Relaxed structures: P-3m1 Hf2N2S(0001) on R-3m NaInSe2(01-12)

8 cells of Hf2N2S(0001) on 3 of NaInSe2(01-12), with [11-20] along [01-1-1]; the film is strained by +1.8% and −3.5% in the plane and +0.7% along its normal. The learned potential PET-MAD placed the film on the substrate, for up to three pairs of terminations. DFT then relaxed up to 6 Å on each side of the interface, with the rest of the substrate held and the rest of the film rigid, and the same atoms of each slab alone.

The interface (64 Hf, 21 In, 64 N, 21 Na, 32 S and 42 Se atoms), relaxed in r2SCAN+rVV10:
244
Lattice="0 7.27 0 -11.9385 0 0 0 0 64" pbc="T T F"
Se -11.913 5.424 7.341
Se -7.933 5.424 7.341
Se -3.954 5.424 7.341
Na -11.931 0.602 8.948
Na -7.951 0.602 8.948
Na -3.972 0.602 8.948
In -9.927 4.713 8.903
In -5.948 4.713 8.903
In -1.968 4.713 8.903
Se -7.964 3.268 10.384
Se -3.985 3.268 10.384
Se -0.005 3.268 10.384
Se -9.943 6.663 10.748
Se -5.964 6.663 10.748
Se -1.984 6.663 10.748
Na -9.947 1.908 12.187
Na -5.968 1.908 12.187
Na -1.988 1.908 12.187
In -11.937 5.431 12.213
In -7.957 5.431 12.213
In -3.978 5.431 12.213
Se -9.949 4.356 13.783
Se -5.969 4.356 13.783
Se -1.99 4.356 13.783
Se -7.959 0.382 13.895
Se -3.98 0.382 13.895
Se 0 0.382 13.895
Na -7.959 2.913 15.474
Na -3.98 2.913 15.474
Na 0 2.913 15.474
In -9.949 6.548 15.474
In -5.969 6.548 15.474
In -1.99 6.548 15.474
Se -7.959 5.445 17.052
Se -3.98 5.445 17.052
Se 0 5.445 17.052
Se -9.949 1.471 17.165
Se -5.969 1.471 17.165
Se -1.99 1.471 17.165
In -7.959 0.367 18.744
In -3.98 0.367 18.744
In 0 0.367 18.744
Na -9.949 4.003 18.744
Na -5.969 4.003 18.744
Na -1.99 4.003 18.744
Se -9.949 6.534 20.322
Se -5.969 6.534 20.322
Se -1.99 6.534 20.322
Se -7.959 2.56 20.435
Se -3.98 2.56 20.435
Se 0 2.56 20.435
In -9.949 1.457 22.013
In -5.969 1.457 22.013
In -1.99 1.457 22.013
Na -7.959 5.092 22.013
Na -3.98 5.092 22.013
Na 0 5.092 22.013
Se -7.959 0.353 23.592
Se -3.98 0.353 23.592
Se 0 0.353 23.592
Se -9.949 3.65 23.704
Se -5.969 3.65 23.704
Se -1.99 3.65 23.704
In -7.998 2.526 25.284
In -3.948 2.549 25.294
In -0.005 2.522 25.26
Na -5.947 6.145 25.272
Na -9.915 6.188 25.278
Na -2.031 6.177 25.3
Se -11.927 4.75 26.711
Se -5.991 1.385 26.809
Se -1.971 1.418 26.85
Se -9.999 1.404 26.855
Se -7.835 4.835 27.152
Se -4.032 4.785 27.162
In -10.021 3.7 28.31
In -2.055 3.533 28.486
Na -7.967 0.087 28.66
In -6.052 3.281 28.668
Na -3.744 7.202 28.724
Se -3.926 2.406 30.04
Se -8.333 2.625 30.047
Se -0.08 4.116 30.087
Na -11.197 1.246 30.296
N -10.121 0.482 32.463
N -1.148 2.184 32.513
N -7.106 5.936 32.541
N -4.13 0.404 32.573
N -10.046 4.146 32.564
N -4.129 4.193 32.614
N -1.136 5.964 32.578
N -6.984 2.283 32.65
Hf -3.189 2.282 32.912
Hf -0.165 4.089 32.92
Hf -9.053 2.315 32.975
Hf -9.113 5.947 33.112
Hf -0.182 0.449 33.226
Hf -6.108 0.453 33.176
Hf -6.106 4.142 33.173
Hf -3.134 5.929 33.192
S -11.04 2.298 34.948
S -8.111 0.468 34.973
S -2.133 0.469 35.022
S -5.054 2.28 35
S -8.093 4.104 34.989
S -2.081 4.076 34.961
S -11.057 5.921 34.993
S -5.12 5.922 35.023
Hf -10.04 0.463 36.892
Hf -4.067 0.468 36.908
Hf -7.053 2.283 36.894
Hf -1.081 2.284 36.888
Hf -10.039 4.097 36.893
Hf -4.061 4.09 36.896
Hf -7.057 5.913 36.906
Hf -1.084 5.914 36.889
N -0.126 0.465 37.347
N -9.079 2.28 37.348
N -0.124 4.097 37.349
N -3.111 5.91 37.349
N -6.101 0.466 37.35
N -3.103 2.282 37.361
N -6.093 4.095 37.351
N -9.082 5.915 37.352
N -9.997 0.461 39.072
N -4.028 0.461 39.072
N -7.013 2.279 39.072
N -1.043 2.279 39.072
N -9.997 4.096 39.072
N -4.028 4.096 39.072
N -7.013 5.914 39.072
N -1.043 5.914 39.072
Hf -6.055 0.461 39.53
Hf -0.086 0.461 39.53
Hf -9.04 2.279 39.53
Hf -3.071 2.279 39.53
Hf -6.055 4.096 39.53
Hf -0.086 4.096 39.53
Hf -9.04 5.914 39.53
Hf -3.071 5.914 39.53
S -8.04 0.458 41.431
S -2.07 0.458 41.431
S -11.024 2.275 41.431
S -5.055 2.275 41.431
S -8.04 4.093 41.431
S -2.07 4.093 41.431
S -11.024 5.91 41.431
S -5.055 5.91 41.431
Hf -10.024 0.461 43.334
Hf -4.055 0.461 43.334
Hf -7.039 2.278 43.334
Hf -1.07 2.278 43.334
Hf -10.024 4.096 43.334
Hf -4.055 4.096 43.334
Hf -7.039 5.913 43.334
Hf -1.07 5.913 43.334
N -6.082 0.461 43.791
N -0.113 0.461 43.791
N -9.067 2.278 43.791
N -3.097 2.278 43.791
N -6.082 4.096 43.791
N -0.113 4.096 43.791
N -9.067 5.913 43.791
N -3.097 5.913 43.791
N -9.997 0.461 45.513
N -4.028 0.461 45.513
N -7.013 2.279 45.513
N -1.043 2.279 45.513
N -9.997 4.096 45.513
N -4.028 4.096 45.513
N -7.013 5.914 45.513
N -1.043 5.914 45.513
Hf -6.055 0.461 45.97
Hf -0.086 0.461 45.97
Hf -9.04 2.279 45.97
Hf -3.071 2.279 45.97
Hf -6.055 4.096 45.97
Hf -0.086 4.096 45.97
Hf -9.04 5.914 45.97
Hf -3.071 5.914 45.97
S -8.04 0.458 47.872
S -2.07 0.458 47.872
S -11.024 2.275 47.872
S -5.055 2.275 47.872
S -8.04 4.093 47.872
S -2.07 4.093 47.872
S -11.024 5.91 47.872
S -5.055 5.91 47.872
Hf -10.024 0.461 49.775
Hf -4.055 0.461 49.775
Hf -7.039 2.278 49.775
Hf -1.07 2.278 49.775
Hf -10.024 4.096 49.775
Hf -4.055 4.096 49.775
Hf -7.039 5.913 49.775
Hf -1.07 5.913 49.775
N -6.082 0.461 50.232
N -0.113 0.461 50.232
N -9.067 2.278 50.232
N -3.097 2.278 50.232
N -6.082 4.096 50.232
N -0.113 4.096 50.232
N -9.067 5.913 50.232
N -3.097 5.913 50.232
N -9.997 0.461 51.953
N -4.028 0.461 51.953
N -7.013 2.279 51.953
N -1.043 2.279 51.953
N -9.997 4.096 51.953
N -4.028 4.096 51.953
N -7.013 5.914 51.953
N -1.043 5.914 51.953
Hf -6.054 0.46 52.414
Hf -0.085 0.46 52.414
Hf -9.039 2.278 52.414
Hf -3.07 2.278 52.414
Hf -6.054 4.096 52.414
Hf -0.085 4.096 52.414
Hf -9.039 5.913 52.414
Hf -3.07 5.913 52.414
S -8.009 0.46 54.311
S -2.039 0.46 54.311
S -10.993 2.278 54.311
S -5.024 2.278 54.311
S -8.009 4.096 54.311
S -2.039 4.096 54.311
S -10.993 5.913 54.311
S -5.024 5.913 54.311
Hf -9.975 0.457 56.211
Hf -4.006 0.457 56.211
Hf -6.99 2.274 56.211
Hf -1.021 2.274 56.211
Hf -9.975 4.092 56.211
Hf -4.006 4.092 56.211
Hf -6.99 5.909 56.211
Hf -1.021 5.909 56.211
N -6.019 0.459 56.758
N -0.05 0.459 56.758
N -9.004 2.276 56.758
N -3.035 2.276 56.758
N -6.019 4.094 56.758
N -0.05 4.094 56.758
N -9.004 5.911 56.758
N -3.035 5.911 56.758

The strained slab of P-3m1 Hf2N2S(0001) alone (64 Hf, 64 N and 32 S atoms), relaxed in r2SCAN+rVV10:
160
Lattice="0 7.27 0 -11.9385 0 0 0 0 38.4" pbc="T T F"
N -10.034 0.418 7.1
N -4.065 0.418 7.1
N -7.05 2.235 7.1
N -1.08 2.235 7.1
N -10.034 4.053 7.1
N -4.065 4.053 7.1
N -7.05 5.87 7.1
N -1.08 5.87 7.1
Hf -6.08 0.418 7.64
Hf -0.111 0.418 7.64
Hf -9.064 2.236 7.64
Hf -3.095 2.236 7.64
Hf -6.08 4.053 7.64
Hf -0.111 4.053 7.64
Hf -9.064 5.871 7.64
Hf -3.095 5.871 7.64
S -8.046 0.415 9.53
S -2.076 0.415 9.53
S -11.03 2.233 9.53
S -5.061 2.233 9.53
S -8.046 4.05 9.53
S -2.076 4.05 9.53
S -11.03 5.868 9.53
S -5.061 5.868 9.53
Hf -10 0.416 11.439
Hf -4.031 0.416 11.439
Hf -7.015 2.234 11.439
Hf -1.046 2.234 11.439
Hf -10 4.051 11.439
Hf -4.031 4.051 11.439
Hf -7.015 5.869 11.439
Hf -1.046 5.869 11.439
N -6.058 0.416 11.892
N -0.088 0.416 11.892
N -9.042 2.234 11.892
N -3.073 2.234 11.892
N -6.058 4.051 11.892
N -0.088 4.051 11.892
N -9.042 5.869 11.892
N -3.073 5.869 11.892
N -9.96 0.416 13.614
N -3.991 0.416 13.614
N -6.976 2.234 13.614
N -1.006 2.234 13.614
N -9.96 4.051 13.614
N -3.991 4.051 13.614
N -6.976 5.869 13.614
N -1.006 5.869 13.614
Hf -6.019 0.416 14.072
Hf -0.05 0.416 14.072
Hf -9.003 2.234 14.072
Hf -3.034 2.234 14.072
Hf -6.019 4.051 14.072
Hf -0.05 4.051 14.072
Hf -9.003 5.869 14.072
Hf -3.034 5.869 14.072
S -8.003 0.413 15.973
S -2.034 0.413 15.973
S -10.988 2.23 15.973
S -5.018 2.23 15.973
S -8.003 4.048 15.973
S -2.034 4.048 15.973
S -10.988 5.865 15.973
S -5.018 5.865 15.973
Hf -9.987 0.416 17.876
Hf -4.018 0.416 17.876
Hf -7.003 2.233 17.876
Hf -1.034 2.233 17.876
Hf -9.987 4.051 17.876
Hf -4.018 4.051 17.876
Hf -7.003 5.868 17.876
Hf -1.034 5.868 17.876
N -6.045 0.416 18.333
N -0.076 0.416 18.333
N -9.03 2.233 18.333
N -3.061 2.233 18.333
N -6.045 4.051 18.333
N -0.076 4.051 18.333
N -9.03 5.868 18.333
N -3.061 5.868 18.333
N -9.96 0.416 20.054
N -3.991 0.416 20.054
N -6.976 2.234 20.054
N -1.006 2.234 20.054
N -9.96 4.051 20.054
N -3.991 4.051 20.054
N -6.976 5.869 20.054
N -1.006 5.869 20.054
Hf -6.019 0.416 20.512
Hf -0.05 0.416 20.512
Hf -9.003 2.234 20.512
Hf -3.034 2.234 20.512
Hf -6.019 4.051 20.512
Hf -0.05 4.051 20.512
Hf -9.003 5.869 20.512
Hf -3.034 5.869 20.512
S -8.003 0.413 22.414
S -2.034 0.413 22.414
S -10.988 2.23 22.414
S -5.018 2.23 22.414
S -8.003 4.048 22.414
S -2.034 4.048 22.414
S -10.988 5.865 22.414
S -5.018 5.865 22.414
Hf -9.987 0.416 24.317
Hf -4.018 0.416 24.317
Hf -7.003 2.233 24.317
Hf -1.034 2.233 24.317
Hf -9.987 4.051 24.317
Hf -4.018 4.051 24.317
Hf -7.003 5.868 24.317
Hf -1.034 5.868 24.317
N -6.045 0.416 24.773
N -0.076 0.416 24.773
N -9.03 2.233 24.773
N -3.061 2.233 24.773
N -6.045 4.051 24.773
N -0.076 4.051 24.773
N -9.03 5.868 24.773
N -3.061 5.868 24.773
N -9.96 0.416 26.495
N -3.991 0.416 26.495
N -6.976 2.234 26.495
N -1.006 2.234 26.495
N -9.96 4.051 26.495
N -3.991 4.051 26.495
N -6.976 5.869 26.495
N -1.006 5.869 26.495
Hf -6.018 0.415 26.956
Hf -0.048 0.415 26.956
Hf -9.002 2.233 26.956
Hf -3.033 2.233 26.956
Hf -6.018 4.05 26.956
Hf -0.048 4.05 26.956
Hf -9.002 5.868 26.956
Hf -3.033 5.868 26.956
S -7.972 0.415 28.852
S -2.003 0.415 28.852
S -10.957 2.233 28.852
S -4.987 2.233 28.852
S -7.972 4.05 28.852
S -2.003 4.05 28.852
S -10.957 5.868 28.852
S -4.987 5.868 28.852
Hf -9.938 0.412 30.752
Hf -3.969 0.412 30.752
Hf -6.954 2.229 30.752
Hf -0.984 2.229 30.752
Hf -9.938 4.047 30.752
Hf -3.969 4.047 30.752
Hf -6.954 5.864 30.752
Hf -0.984 5.864 30.752
N -5.983 0.414 31.3
N -0.013 0.414 31.3
N -8.967 2.231 31.3
N -2.998 2.231 31.3
N -5.983 4.049 31.3
N -0.013 4.049 31.3
N -8.967 5.866 31.3
N -2.998 5.866 31.3
